Relaxed crystal structures

La2MnVO6 (P21/c), relaxed in r2SCAN:
{"group": "P2_1/c", "cell": {"a": 5.578, "b": 5.588, "c": 9.673, "beta": 125.1}, "sites": [["La", "4e", 0.2568, 0.041, 0.7497], ["Mn", "2a", 0, 0, 0], ["V", "2d", 0.5, 0, 0.5], ["O", "4e", 0.1761, 0.016, 0.2583], ["O", "4e", 0.2595, 0.6993, 0.0415], ["O", "4e", 0.3462, 0.2208, 0.0458]]}
